Relaxed structures from a DFT study of the etch step (*N)2(*NH)SiCl + HF(g) → (*N)2SiClF···*NH2 (HF adding across the Si-N back bond (to *NH)) on β-Si3N4(0001) with 6.0 NH2 and 6.0 NH per nm²

They can include metastable forms, forms that only their symmetry keeps from distorting, and reference structures, such as a clean host or a free molecule. Many lattices were held, and may come from another functional. Learned potentials proposed many of the starting structures, and made any amorphous part.

A slab (1 Cl, 1 F, 44 H, 68 N and 45 Si atoms), relaxed in r2SCAN+rVV10 with the first 60 atoms held:
159
Lattice="13.1581 0 0 -6.5791 11.3953 0 0 0 25" pbc="T T F"
H 10.907 0.976 6
H 6.859 1.361 6
H 1.971 1.461 6
H 4.328 4.775 6
H 0.28 5.159 6
H 8.55 5.26 6
H -2.251 8.573 6
H 6.859 8.958 6
H 1.971 9.058 6
H 4.546 1.866 6.36
H -0.657 2.727 6.36
H 9.269 3.005 6.359
H -2.033 5.664 6.36
H 5.922 6.525 6.36
H 2.689 6.803 6.359
H 4.546 9.463 6.36
H -0.657 10.323 6.36
H -3.89 10.602 6.359
N 8.772 0 7.197
Si 10.487 0.212 7.197
Si 7.731 1.379 7.197
Si 1.52 2.207 7.197
N -0.203 2.392 7.197
N 4.609 2.426 7.197
N 8.752 2.779 7.197
N 2.193 3.798 7.197
Si 3.908 4.011 7.197
Si 1.152 5.177 7.197
Si 8.099 6.006 7.197
N -1.97 6.225 7.197
N 6.376 6.191 7.197
N 2.173 6.577 7.197
N -4.386 7.597 7.197
Si -2.672 7.809 7.197
Si 7.731 8.975 7.197
Si 1.52 9.804 7.197
N -0.203 9.989 7.197
N 4.609 10.023 7.197
N -4.406 10.375 7.197
N 4.386 0 8.649
N 10.985 1.02 8.649
N 1.97 1.372 8.649
N 6.783 1.406 8.649
Si 5.059 1.591 8.649
Si -1.152 2.42 8.649
Si 9.251 3.586 8.649
N -2.193 3.799 8.649
N 4.406 4.818 8.649
N 0.203 5.205 8.649
N 8.549 5.171 8.649
Si -1.52 5.389 8.649
Si 5.427 6.218 8.649
Si 2.672 7.384 8.649
N 4.386 7.597 8.649
N -2.173 8.617 8.649
N 1.97 8.969 8.649
N 6.782 9.003 8.649
Si 5.059 9.188 8.649
Si -1.152 10.017 8.649
Si -3.908 11.183 8.649
N 8.773 0 10.129
Si 10.493 0.198 10.101
Si 7.74 1.389 10.101
Si 1.508 2.212 10.094
N -0.217 2.389 10.098
N 4.613 2.413 10.095
N 8.76 2.792 10.094
N 2.192 3.8 10.127
Si 3.914 4.002 10.1
Si 1.158 5.193 10.1
Si 8.086 6.007 10.102
N -1.963 6.21 10.093
N 6.36 6.189 10.094
N 2.181 6.592 10.095
N -4.386 7.597 10.128
Si -2.666 7.797 10.102
Si 7.736 8.985 10.103
Si 1.505 9.805 10.102
N -0.22 9.99 10.094
N 4.617 10.009 10.094
N -4.403 10.392 10.094
N 4.385 0 11.649
N 10.988 1.001 11.556
N 1.962 1.379 11.559
N 6.795 1.415 11.553
Si 5.077 1.583 11.551
Si -1.171 2.404 11.554
Si 9.244 3.601 11.557
N -2.192 3.797 11.65
N 4.409 4.805 11.552
N 0.213 5.219 11.552
N 8.532 5.174 11.554
Si -1.508 5.388 11.557
Si 5.419 6.21 11.557
Si 2.669 7.406 11.556
N 4.386 7.598 11.647
N -2.17 8.6 11.554
N 1.951 8.975 11.555
N 6.793 9.007 11.552
Si 5.076 9.185 11.559
Si -1.164 10.002 11.556
Si -3.911 11.185 11.559
N -0.16 2.418 12.947
N 4.567 2.463 12.926
N 8.75 2.725 12.935
N 6.419 6.211 12.941
N -2.016 6.254 12.936
N 2.169 6.534 12.938
N -0.159 10.014 12.936
N 4.562 10.054 12.936
N -4.42 10.318 12.926
Si 10.472 0.227 13.023
Si 7.724 1.363 13.017
Si 1.523 2.261 12.962
Si 3.905 4.035 13.017
Si 1.137 5.18 13.016
Si 8.117 6.005 13.02
Si -2.685 7.828 13.021
Si 7.716 8.956 13.023
Si 1.536 9.804 13.022
N 2.195 3.815 13.146
N 8.77 7.594 13.175
N 2.187 11.393 13.178
H 9.508 2.668 13.62
H -0.492 3.11 13.623
H -2.439 5.622 13.619
H 2.917 6.497 13.631
H 6.092 6.905 13.617
H 4.174 9.421 13.636
H -0.516 10.667 13.633
H 4.366 1.846 13.705
H -3.73 10.349 13.674
N 10.901 1.149 14.417
N 6.728 1.312 14.434
N 4.323 4.916 14.435
N 0.146 5.072 14.42
N 8.685 5.174 14.423
N -2.236 8.717 14.431
N 6.717 8.867 14.424
N 2.091 8.976 14.429
H 11.884 1.347 14.541
H 6.177 2.135 14.641
H 8.387 4.218 14.562
H 5.296 5.152 14.578
H -0.534 5.802 14.582
H 1.772 8.03 14.585
H -1.252 8.896 14.577
H 6.086 9.638 14.6
Cl 2.06 1.345 14.815
H 10.527 0.78 15.283
H 7.228 1.01 15.261
H 3.88 4.595 15.286
H 0.621 4.796 15.269
H 8.633 5.709 15.28
H -2.683 8.404 15.283
H 7.226 8.655 15.274
H 2.082 9.52 15.281
H 0.537 0.23 15.815
F 6.473 11.245 16.383

A slab (1 Cl, 1 F, 44 H, 68 N and 45 Si atoms), relaxed in r2SCAN+rVV10 with the first 60 atoms held:
159
Lattice="13.1581 0 0 -6.5791 11.3953 0 0 0 25" pbc="T T F"
H 10.907 0.976 6
H 6.859 1.361 6
H 1.971 1.461 6
H 4.328 4.775 6
H 0.28 5.159 6
H 8.55 5.26 6
H -2.251 8.573 6
H 6.859 8.958 6
H 1.971 9.058 6
H 4.546 1.866 6.36
H -0.657 2.727 6.36
H 9.269 3.005 6.359
H -2.033 5.664 6.36
H 5.922 6.525 6.36
H 2.689 6.803 6.359
H 4.546 9.463 6.36
H -0.657 10.323 6.36
H -3.89 10.602 6.359
N 8.772 0 7.197
Si 10.487 0.212 7.197
Si 7.731 1.379 7.197
Si 1.52 2.207 7.197
N -0.203 2.392 7.197
N 4.609 2.426 7.197
N 8.752 2.779 7.197
N 2.193 3.798 7.197
Si 3.908 4.011 7.197
Si 1.152 5.177 7.197
Si 8.099 6.006 7.197
N -1.97 6.225 7.197
N 6.376 6.191 7.197
N 2.173 6.577 7.197
N -4.386 7.597 7.197
Si -2.672 7.809 7.197
Si 7.731 8.975 7.197
Si 1.52 9.804 7.197
N -0.203 9.989 7.197
N 4.609 10.023 7.197
N -4.406 10.375 7.197
N 4.386 0 8.649
N 10.985 1.02 8.649
N 1.97 1.372 8.649
N 6.783 1.406 8.649
Si 5.059 1.591 8.649
Si -1.152 2.42 8.649
Si 9.251 3.586 8.649
N -2.193 3.799 8.649
N 4.406 4.818 8.649
N 0.203 5.205 8.649
N 8.549 5.171 8.649
Si -1.52 5.389 8.649
Si 5.427 6.218 8.649
Si 2.672 7.384 8.649
N 4.386 7.597 8.649
N -2.173 8.617 8.649
N 1.97 8.969 8.649
N 6.782 9.003 8.649
Si 5.059 9.188 8.649
Si -1.152 10.017 8.649
Si -3.908 11.183 8.649
N 8.772 0.001 10.129
Si 10.492 0.198 10.101
Si 7.739 1.39 10.102
Si 1.51 2.21 10.097
N -0.216 2.384 10.095
N 4.618 2.415 10.095
N 8.761 2.792 10.094
N 2.194 3.799 10.121
Si 3.914 4 10.099
Si 1.159 5.189 10.102
Si 8.085 6.006 10.1
N -1.967 6.211 10.094
N 6.36 6.188 10.095
N 2.178 6.592 10.094
N 8.771 7.595 10.13
Si -2.666 7.8 10.104
Si 7.737 8.986 10.103
Si 1.504 9.806 10.101
N -0.22 9.992 10.094
N 4.618 10.01 10.094
N -4.403 10.393 10.094
N 4.389 0.006 11.645
N 10.989 0.997 11.557
N 1.963 1.379 11.561
N 6.801 1.429 11.559
Si 5.079 1.59 11.555
Si -1.165 2.399 11.552
Si 9.254 3.597 11.553
N -2.187 3.793 11.641
N 4.41 4.804 11.552
N 0.214 5.211 11.552
N 8.527 5.167 11.561
Si -1.503 5.385 11.553
Si 5.408 6.212 11.552
Si 2.659 7.406 11.556
N 4.378 7.599 11.643
N -2.178 8.608 11.553
N 1.95 8.98 11.555
N 6.792 9.008 11.553
Si 5.075 9.183 11.555
Si -1.166 10.005 11.555
Si -3.907 11.19 11.558
N -0.164 2.409 12.942
N 4.567 2.467 12.931
N 8.776 2.726 12.949
N 6.409 6.235 12.938
N -2.012 6.263 12.914
N 2.153 6.539 12.937
N -0.159 10.023 12.934
N 4.564 10.044 12.938
N -4.408 10.316 12.921
Si 10.481 0.218 13.023
Si 7.73 1.365 13.022
Si 1.522 2.246 12.98
Si 3.892 4.036 13.014
Si 1.13 5.177 13.025
Si 8.104 6.031 12.996
Si -2.677 7.832 13.028
Si 7.723 8.966 13.02
Si 1.534 9.808 13.022
N 2.188 3.811 13.132
N 8.774 0.002 13.181
N -4.387 7.597 13.168
H 9.57 2.609 13.587
H -0.507 3.086 13.626
H 2.894 6.509 13.639
H 6.085 6.947 13.598
H 4.161 9.41 13.629
H -0.517 10.673 13.633
H 4.304 1.843 13.687
H -3.743 10.369 13.689
H -2.104 5.703 13.756
H 8.373 4.137 14.317
N 10.913 1.131 14.422
N 6.734 1.317 14.432
N 4.303 4.929 14.427
N 0.179 5.046 14.446
N -2.231 8.699 14.448
N 6.728 8.878 14.431
N 2.092 8.981 14.43
N 8.488 5.142 14.482
H -1.242 8.894 14.539
H 11.894 1.311 14.591
H 6.129 2.106 14.614
H 5.269 5.185 14.569
H 1.755 8.04 14.586
H 6.091 9.652 14.572
Cl 2.019 1.329 14.803
H -0.486 5.731 14.773
H 0.612 4.565 15.222
H 7.808 5.415 15.19
H 9.713 5.442 15.193
H 10.444 0.849 15.273
H 7.216 1.032 15.275
H 3.856 4.622 15.281
H -2.561 8.222 15.281
H 7.267 8.711 15.273
H 2.057 9.527 15.28
F -2.591 5.718 15.708

A slab (1 Cl, 1 F, 44 H, 68 N and 45 Si atoms), relaxed in r2SCAN+rVV10 with the first 60 atoms held:
159
Lattice="13.1581 0 0 -6.5791 11.3953 0 0 0 25" pbc="T T F"
H 10.907 0.976 6
H 6.859 1.361 6
H 1.971 1.461 6
H 4.328 4.775 6
H 0.28 5.159 6
H 8.55 5.26 6
H -2.251 8.573 6
H 6.859 8.958 6
H 1.971 9.058 6
H 4.546 1.866 6.36
H -0.657 2.727 6.36
H 9.269 3.005 6.359
H -2.033 5.664 6.36
H 5.922 6.525 6.36
H 2.689 6.803 6.359
H 4.546 9.463 6.36
H -0.657 10.323 6.36
H -3.89 10.602 6.359
N 8.772 0 7.197
Si 10.487 0.212 7.197
Si 7.731 1.379 7.197
Si 1.52 2.207 7.197
N -0.203 2.392 7.197
N 4.609 2.426 7.197
N 8.752 2.779 7.197
N 2.193 3.798 7.197
Si 3.908 4.011 7.197
Si 1.152 5.177 7.197
Si 8.099 6.006 7.197
N -1.97 6.225 7.197
N 6.376 6.191 7.197
N 2.173 6.577 7.197
N -4.386 7.597 7.197
Si -2.672 7.809 7.197
Si 7.731 8.975 7.197
Si 1.52 9.804 7.197
N -0.203 9.989 7.197
N 4.609 10.023 7.197
N -4.406 10.375 7.197
N 4.386 0 8.649
N 10.985 1.02 8.649
N 1.97 1.372 8.649
N 6.783 1.406 8.649
Si 5.059 1.591 8.649
Si -1.152 2.42 8.649
Si 9.251 3.586 8.649
N -2.193 3.799 8.649
N 4.406 4.818 8.649
N 0.203 5.205 8.649
N 8.549 5.171 8.649
Si -1.52 5.389 8.649
Si 5.427 6.218 8.649
Si 2.672 7.384 8.649
N 4.386 7.597 8.649
N -2.173 8.617 8.649
N 1.97 8.969 8.649
N 6.782 9.003 8.649
Si 5.059 9.188 8.649
Si -1.152 10.017 8.649
Si -3.908 11.183 8.649
N 8.772 0.001 10.129
Si 10.492 0.198 10.101
Si 7.739 1.39 10.101
Si 1.51 2.211 10.097
N -0.216 2.385 10.095
N 4.618 2.415 10.096
N 8.762 2.792 10.095
N 2.194 3.799 10.121
Si 3.914 4.001 10.099
Si 1.158 5.189 10.103
Si 8.085 6.006 10.1
N -1.968 6.21 10.094
N 6.36 6.188 10.095
N 2.178 6.592 10.095
N 8.771 7.595 10.13
Si -2.666 7.8 10.103
Si 7.737 8.986 10.103
Si 1.504 9.806 10.101
N -0.22 9.992 10.094
N 4.617 10.01 10.093
N -4.402 10.392 10.094
N 4.389 0.007 11.646
N 10.989 0.998 11.557
N 1.962 1.379 11.56
N 6.8 1.429 11.559
Si 5.08 1.59 11.555
Si -1.165 2.4 11.552
Si 9.254 3.597 11.554
N -2.188 3.793 11.642
N 4.41 4.805 11.552
N 0.214 5.21 11.552
N 8.528 5.167 11.561
Si -1.504 5.385 11.553
Si 5.409 6.212 11.552
Si 2.659 7.406 11.556
N 4.379 7.598 11.643
N -2.179 8.609 11.552
N 1.95 8.98 11.555
N 6.792 9.009 11.553
Si 5.075 9.182 11.555
Si -1.167 10.006 11.555
Si -3.907 11.191 11.558
N -0.164 2.408 12.943
N 4.569 2.469 12.931
N 6.41 6.234 12.939
N -2.012 6.264 12.914
N 2.151 6.541 12.938
N -0.159 10.022 12.932
N 4.564 10.044 12.937
N -4.409 10.318 12.921
Si 10.481 0.218 13.022
Si 7.729 1.365 13.021
Si 1.522 2.247 12.979
N 8.776 2.726 12.95
Si 3.892 4.037 13.014
Si 1.13 5.178 13.026
Si 8.105 6.034 12.996
Si -2.676 7.833 13.027
Si 7.722 8.968 13.02
Si 1.533 9.808 13.021
N 2.189 3.811 13.131
N 8.773 0.002 13.181
N -4.387 7.6 13.169
H 9.568 2.608 13.589
H -0.506 3.086 13.626
H 2.892 6.512 13.64
H 6.086 6.948 13.597
H 4.162 9.41 13.629
H -0.522 10.664 13.636
H 4.311 1.845 13.69
H -3.744 10.371 13.689
H -2.101 5.708 13.759
H 8.377 4.142 14.318
N 10.914 1.126 14.426
N 6.736 1.319 14.434
N 4.3 4.929 14.428
N 0.183 5.045 14.449
N -2.23 8.699 14.448
N 6.725 8.881 14.429
N 2.087 8.981 14.432
N 8.494 5.146 14.482
H -1.24 8.879 14.548
H 11.895 1.309 14.589
H 6.139 2.112 14.622
H 5.265 5.187 14.574
H 1.749 8.041 14.587
H 6.089 9.655 14.57
Cl 2.019 1.33 14.802
H -0.488 5.722 14.781
H 0.619 4.561 15.222
H 7.817 5.421 15.192
H 9.722 5.437 15.188
H 10.459 0.816 15.275
H 7.22 1.026 15.273
H 3.852 4.618 15.28
H -2.573 8.229 15.28
H 7.258 8.707 15.273
H 2.046 9.529 15.282
F -2.578 5.702 15.701

A slab (1 Cl, 1 F, 44 H, 68 N and 45 Si atoms), relaxed in r2SCAN+rVV10 with the first 60 atoms held:
159
Lattice="13.1581 0 0 -6.5791 11.3953 0 0 0 25" pbc="T T F"
H 10.907 0.976 6
H 6.859 1.361 6
H 1.971 1.461 6
H 4.328 4.775 6
H 0.28 5.159 6
H 8.55 5.26 6
H -2.251 8.573 6
H 6.859 8.958 6
H 1.971 9.058 6
H 4.546 1.866 6.36
H -0.657 2.727 6.36
H 9.269 3.005 6.359
H -2.033 5.664 6.36
H 5.922 6.525 6.36
H 2.689 6.803 6.359
H 4.546 9.463 6.36
H -0.657 10.323 6.36
H -3.89 10.602 6.359
N 8.772 0 7.197
Si 10.487 0.212 7.197
Si 7.731 1.379 7.197
Si 1.52 2.207 7.197
N -0.203 2.392 7.197
N 4.609 2.426 7.197
N 8.752 2.779 7.197
N 2.193 3.798 7.197
Si 3.908 4.011 7.197
Si 1.152 5.177 7.197
Si 8.099 6.006 7.197
N -1.97 6.225 7.197
N 6.376 6.191 7.197
N 2.173 6.577 7.197
N -4.386 7.597 7.197
Si -2.672 7.809 7.197
Si 7.731 8.975 7.197
Si 1.52 9.804 7.197
N -0.203 9.989 7.197
N 4.609 10.023 7.197
N -4.406 10.375 7.197
N 4.386 0 8.649
N 10.985 1.02 8.649
N 1.97 1.372 8.649
N 6.783 1.406 8.649
Si 5.059 1.591 8.649
Si -1.152 2.42 8.649
Si 9.251 3.586 8.649
N -2.193 3.799 8.649
N 4.406 4.818 8.649
N 0.203 5.205 8.649
N 8.549 5.171 8.649
Si -1.52 5.389 8.649
Si 5.427 6.218 8.649
Si 2.672 7.384 8.649
N 4.386 7.597 8.649
N -2.173 8.617 8.649
N 1.97 8.969 8.649
N 6.782 9.003 8.649
Si 5.059 9.188 8.649
Si -1.152 10.017 8.649
Si -3.908 11.183 8.649
N 8.773 -0.001 10.132
Si 10.492 0.197 10.096
Si 7.738 1.389 10.103
Si 1.508 2.21 10.097
N -0.218 2.386 10.098
N 4.617 2.411 10.097
N 8.758 2.791 10.096
N 2.192 3.797 10.122
Si 3.913 3.998 10.099
Si 1.159 5.19 10.101
Si 8.088 6.009 10.106
N -1.962 6.213 10.094
N 6.361 6.188 10.091
N 2.178 6.593 10.093
N -4.384 7.6 10.119
Si -2.665 7.798 10.103
Si 7.739 8.985 10.1
Si 1.503 9.805 10.102
N -0.221 9.989 10.097
N 4.619 10.011 10.094
N -4.404 10.394 10.094
N 4.404 4.801 11.55
Si 5.413 6.205 11.549
N 6.795 9.003 11.548
Si 5.082 9.175 11.55
N 10.989 1.004 11.555
N 1.953 1.379 11.566
N 6.798 1.401 11.558
Si 5.079 1.579 11.554
Si -1.172 2.416 11.551
Si 9.24 3.614 11.553
N -2.194 3.802 11.633
N 0.218 5.215 11.554
N 8.536 5.188 11.561
Si -1.502 5.386 11.551
Si 2.667 7.406 11.552
N 4.383 7.596 11.636
N -2.167 8.592 11.559
N 1.952 8.979 11.558
Si -1.168 9.999 11.561
Si -3.917 11.187 11.561
N -2.198 11.392 11.652
N 4.567 2.458 12.93
N 8.749 2.725 12.919
N 6.401 6.205 12.932
N -2.001 6.251 12.937
N 2.17 6.539 12.935
N -0.159 10.016 12.941
N 4.562 10.041 12.93
N -4.429 10.311 12.921
Si 10.466 0.207 12.989
Si 7.727 1.373 13.025
Si 1.512 2.252 12.981
N -0.178 2.42 12.951
Si 3.9 4.031 13.016
Si 1.144 5.18 13.021
Si 8.092 6.005 13.044
Si -2.687 7.819 13.027
Si 7.721 8.942 13.018
Si 1.533 9.803 13.026
N 2.191 3.809 13.137
N 8.773 0.003 13.198
N 8.775 7.584 13.153
H -0.529 3.088 13.641
H 2.921 6.495 13.625
H 6.056 6.867 13.628
H 4.165 9.404 13.622
H -0.519 10.664 13.641
H 4.308 1.836 13.69
H 9.289 2.981 13.744
H -2.195 5.608 13.697
H -3.768 10.378 13.691
N 6.743 1.328 14.445
N 4.311 4.913 14.436
N 0.195 5.092 14.444
N -2.247 8.696 14.442
N 6.725 8.842 14.421
N 2.095 8.978 14.435
N 11.064 0.989 14.475
H 12.084 0.978 14.483
N 8.36 5.215 14.541
H 6.131 2.114 14.615
H 7.896 4.319 14.622
H 5.279 5.146 14.608
H 1.789 8.022 14.565
H -1.269 8.877 14.616
H 6.12 9.618 14.64
H -0.432 5.834 14.714
Cl 1.992 1.325 14.806
H 10.797 2.324 14.819
H 9.283 5.105 14.94
F 10.617 3.328 15.09
H 0.595 4.621 15.242
H 7.194 8.486 15.244
H 10.738 0.444 15.271
H 7.244 1.077 15.288
H 3.839 4.612 15.278
H -2.74 8.432 15.285
H 2.005 9.509 15.292

A slab (1 Cl, 1 F, 44 H, 68 N and 45 Si atoms), relaxed in r2SCAN+rVV10 with the first 60 atoms held:
159
Lattice="13.1581 0 0 -6.5791 11.3953 0 0 0 25" pbc="T T F"
H 10.907 0.976 6
H 6.859 1.361 6
H 1.971 1.461 6
H 4.328 4.775 6
H 0.28 5.159 6
H 8.55 5.26 6
H -2.251 8.573 6
H 6.859 8.958 6
H 1.971 9.058 6
H 4.546 1.866 6.36
H -0.657 2.727 6.36
H 9.269 3.005 6.359
H -2.033 5.664 6.36
H 5.922 6.525 6.36
H 2.689 6.803 6.359
H 4.546 9.463 6.36
H -0.657 10.323 6.36
H -3.89 10.602 6.359
N 8.772 0 7.197
Si 10.487 0.212 7.197
Si 7.731 1.379 7.197
Si 1.52 2.207 7.197
N -0.203 2.392 7.197
N 4.609 2.426 7.197
N 8.752 2.779 7.197
N 2.193 3.798 7.197
Si 3.908 4.011 7.197
Si 1.152 5.177 7.197
Si 8.099 6.006 7.197
N -1.97 6.225 7.197
N 6.376 6.191 7.197
N 2.173 6.577 7.197
N -4.386 7.597 7.197
Si -2.672 7.809 7.197
Si 7.731 8.975 7.197
Si 1.52 9.804 7.197
N -0.203 9.989 7.197
N 4.609 10.023 7.197
N -4.406 10.375 7.197
N 4.386 0 8.649
N 10.985 1.02 8.649
N 1.97 1.372 8.649
N 6.783 1.406 8.649
Si 5.059 1.591 8.649
Si -1.152 2.42 8.649
Si 9.251 3.586 8.649
N -2.193 3.799 8.649
N 4.406 4.818 8.649
N 0.203 5.205 8.649
N 8.549 5.171 8.649
Si -1.52 5.389 8.649
Si 5.427 6.218 8.649
Si 2.672 7.384 8.649
N 4.386 7.597 8.649
N -2.173 8.617 8.649
N 1.97 8.969 8.649
N 6.782 9.003 8.649
Si 5.059 9.188 8.649
Si -1.152 10.017 8.649
Si -3.908 11.183 8.649
N 8.773 -0.001 10.128
Si 10.493 0.198 10.101
Si 7.74 1.389 10.1
Si 1.508 2.212 10.093
N -0.217 2.387 10.099
N 4.613 2.413 10.095
N 8.761 2.791 10.094
N 2.192 3.8 10.126
Si 3.914 4.002 10.1
Si 1.158 5.193 10.101
Si 8.086 6.006 10.102
N -1.963 6.21 10.094
N 6.361 6.189 10.094
N 2.181 6.592 10.095
N -4.385 7.597 10.128
Si -2.665 7.797 10.102
Si 7.736 8.984 10.102
Si 1.505 9.805 10.102
N -0.22 9.99 10.095
N 4.618 10.01 10.094
N -4.404 10.393 10.094
Si 5.078 1.583 11.55
N 4.385 0 11.649
N 10.986 1.002 11.556
N 1.965 1.379 11.558
N 6.795 1.414 11.552
Si -1.17 2.402 11.557
Si 9.245 3.601 11.557
N 4.408 4.807 11.551
N 0.213 5.219 11.554
N 8.533 5.174 11.554
Si -1.508 5.389 11.559
Si 5.418 6.211 11.556
Si 2.668 7.405 11.556
N 4.385 7.599 11.648
N -2.171 8.6 11.554
N 1.95 8.975 11.555
N 6.792 9.006 11.551
Si 5.076 9.186 11.558
Si -1.164 10.002 11.557
Si -3.911 11.185 11.558
N -2.19 3.797 11.653
N 4.569 2.465 12.924
N 8.749 2.725 12.936
N 6.418 6.21 12.941
N -2.012 6.257 12.939
N 2.167 6.535 12.94
N -0.16 10.01 12.938
N 4.567 10.057 12.936
N -4.426 10.32 12.925
Si 10.471 0.228 13.023
Si 7.723 1.362 13.015
Si 1.526 2.26 12.96
N -0.159 2.406 12.95
Si 3.906 4.036 13.015
Si 1.136 5.179 13.017
Si 8.116 6.005 13.019
Si -2.687 7.829 13.022
Si 7.714 8.955 13.021
Si 1.535 9.803 13.021
N 2.196 3.815 13.143
N 8.768 7.594 13.173
N 2.186 11.393 13.175
H 9.507 2.67 13.619
H -0.496 3.086 13.635
H -2.433 5.626 13.623
H 2.917 6.497 13.632
H 6.089 6.902 13.617
H 4.189 9.425 13.641
H -0.516 10.664 13.634
H 4.374 1.849 13.704
H -3.735 10.351 13.672
N 10.887 1.148 14.423
N 6.728 1.309 14.433
N 4.323 4.915 14.434
N 0.148 5.064 14.422
N 8.686 5.177 14.423
N -2.253 8.728 14.43
N 6.716 8.862 14.424
N 2.096 8.979 14.429
H 11.871 1.311 14.586
H 6.179 2.133 14.642
H 8.389 4.22 14.56
H 5.294 5.153 14.581
H -0.528 5.794 14.597
H 1.778 8.033 14.586
H -1.272 8.908 14.594
H 6.1 9.64 14.615
Cl 2.083 1.347 14.811
H 10.466 0.791 15.272
H 7.228 1.006 15.26
H 3.875 4.6 15.285
H 0.621 4.77 15.267
H 8.627 5.711 15.28
H -2.728 8.446 15.277
H 7.229 8.628 15.265
H 2.083 9.523 15.281
H 0.581 0.241 15.801
F 6.505 11.263 16.361

A slab (1 Cl, 1 F, 44 H, 68 N and 45 Si atoms), relaxed in r2SCAN+rVV10 with the first 60 atoms held:
159
Lattice="13.1581 0 0 -6.5791 11.3953 0 0 0 25" pbc="T T F"
H 10.907 0.976 6
H 6.859 1.361 6
H 1.971 1.461 6
H 4.328 4.775 6
H 0.28 5.159 6
H 8.55 5.26 6
H -2.251 8.573 6
H 6.859 8.958 6
H 1.971 9.058 6
H 4.546 1.866 6.36
H -0.657 2.727 6.36
H 9.269 3.005 6.359
H -2.033 5.664 6.36
H 5.922 6.525 6.36
H 2.689 6.803 6.359
H 4.546 9.463 6.36
H -0.657 10.323 6.36
H -3.89 10.602 6.359
N 8.772 0 7.197
Si 10.487 0.212 7.197
Si 7.731 1.379 7.197
Si 1.52 2.207 7.197
N -0.203 2.392 7.197
N 4.609 2.426 7.197
N 8.752 2.779 7.197
N 2.193 3.798 7.197
Si 3.908 4.011 7.197
Si 1.152 5.177 7.197
Si 8.099 6.006 7.197
N -1.97 6.225 7.197
N 6.376 6.191 7.197
N 2.173 6.577 7.197
N -4.386 7.597 7.197
Si -2.672 7.809 7.197
Si 7.731 8.975 7.197
Si 1.52 9.804 7.197
N -0.203 9.989 7.197
N 4.609 10.023 7.197
N -4.406 10.375 7.197
N 4.386 0 8.649
N 10.985 1.02 8.649
N 1.97 1.372 8.649
N 6.783 1.406 8.649
Si 5.059 1.591 8.649
Si -1.152 2.42 8.649
Si 9.251 3.586 8.649
N -2.193 3.799 8.649
N 4.406 4.818 8.649
N 0.203 5.205 8.649
N 8.549 5.171 8.649
Si -1.52 5.389 8.649
Si 5.427 6.218 8.649
Si 2.672 7.384 8.649
N 4.386 7.597 8.649
N -2.173 8.617 8.649
N 1.97 8.969 8.649
N 6.782 9.003 8.649
Si 5.059 9.188 8.649
Si -1.152 10.017 8.649
Si -3.908 11.183 8.649
Si 10.504 0.194 10.105
Si 7.743 1.378 10.096
Si 1.521 2.196 10.136
N -0.217 2.404 10.107
N 4.621 2.419 10.087
N 8.757 2.785 10.091
N 2.19 3.79 10.12
Si 3.908 4 10.098
Si 1.158 5.18 10.096
Si 8.073 6.012 10.098
N -1.965 6.225 10.079
N 6.347 6.179 10.102
N 2.174 6.587 10.091
N 8.767 7.596 10.116
Si -2.672 7.807 10.1
Si 7.738 8.986 10.099
Si 1.507 9.798 10.104
N -0.214 9.987 10.091
N 4.629 10.009 10.1
N -4.39 10.382 10.097
N 2.207 11.389 10.135
N 6.812 1.405 11.548
Si 5.094 1.591 11.538
Si -1.232 2.461 11.497
Si 9.208 3.62 11.541
N 0.199 5.195 11.543
Si -1.517 5.419 11.537
N -2.17 8.599 11.549
N 4.402 0.012 11.615
N 11.01 1.007 11.575
N 1.926 1.353 11.611
N 10.921 3.839 11.599
N 4.364 4.797 11.561
N 8.501 5.181 11.552
Si 5.397 6.183 11.568
Si 2.669 7.389 11.554
N 4.385 7.589 11.648
N 1.952 8.964 11.558
N 6.802 9.001 11.554
Si 5.088 9.169 11.556
Si -1.167 10.002 11.551
Si -3.892 11.182 11.562
N 4.613 2.47 12.91
N 8.74 2.729 12.92
N -2.012 6.27 12.923
N 2.182 6.488 12.923
N -0.156 10.018 12.931
N 4.566 10.034 12.934
N -4.29 10.24 12.922
Si 10.473 0.196 13.024
Si 7.721 1.362 13.02
N -0.315 2.629 13.021
Si 3.819 3.975 13.004
Si 1.155 5.133 12.994
Si 8.095 6.005 13.022
N 6.395 6.186 12.959
Si -2.696 7.838 13.035
Si 7.743 8.958 13.015
Si 1.534 9.8 13.018
N 2.102 3.696 13.125
N 8.76 7.58 13.145
N 8.772 0.001 13.177
Si 1.427 2.033 13.16
H -0.442 3.58 13.41
H -2.377 5.638 13.632
H 2.93 6.433 13.619
H 6.059 6.867 13.642
H 4.155 9.399 13.62
H -0.517 10.661 13.634
F 0.628 0.649 13.73
H 4.337 1.842 13.659
H -0.903 2.065 13.681
H 9.303 2.974 13.725
H -4.169 10.755 13.789
N 6.753 1.309 14.442
N 4.213 4.883 14.424
N 0.131 5.092 14.39
N 8.658 5.175 14.439
N 6.759 8.919 14.427
N 2.101 8.964 14.416
N 11.057 1.005 14.453
N -2.162 8.487 14.535
H 6.104 2.055 14.647
H 5.192 5.106 14.553
H -0.486 5.872 14.568
H 1.802 8.008 14.553
H -1.173 8.71 14.555
H 6.125 9.694 14.562
H 8.129 4.368 14.74
H 11.857 0.576 14.902
H -2.671 9.284 14.893
H 10.371 1.277 15.142
Cl 2.62 1.601 15.067
H 0.578 4.757 15.234
H 8.812 5.802 15.22
H 7.183 0.936 15.276
H 3.817 4.483 15.267
H 7.268 8.713 15.277
H 2.08 9.49 15.279
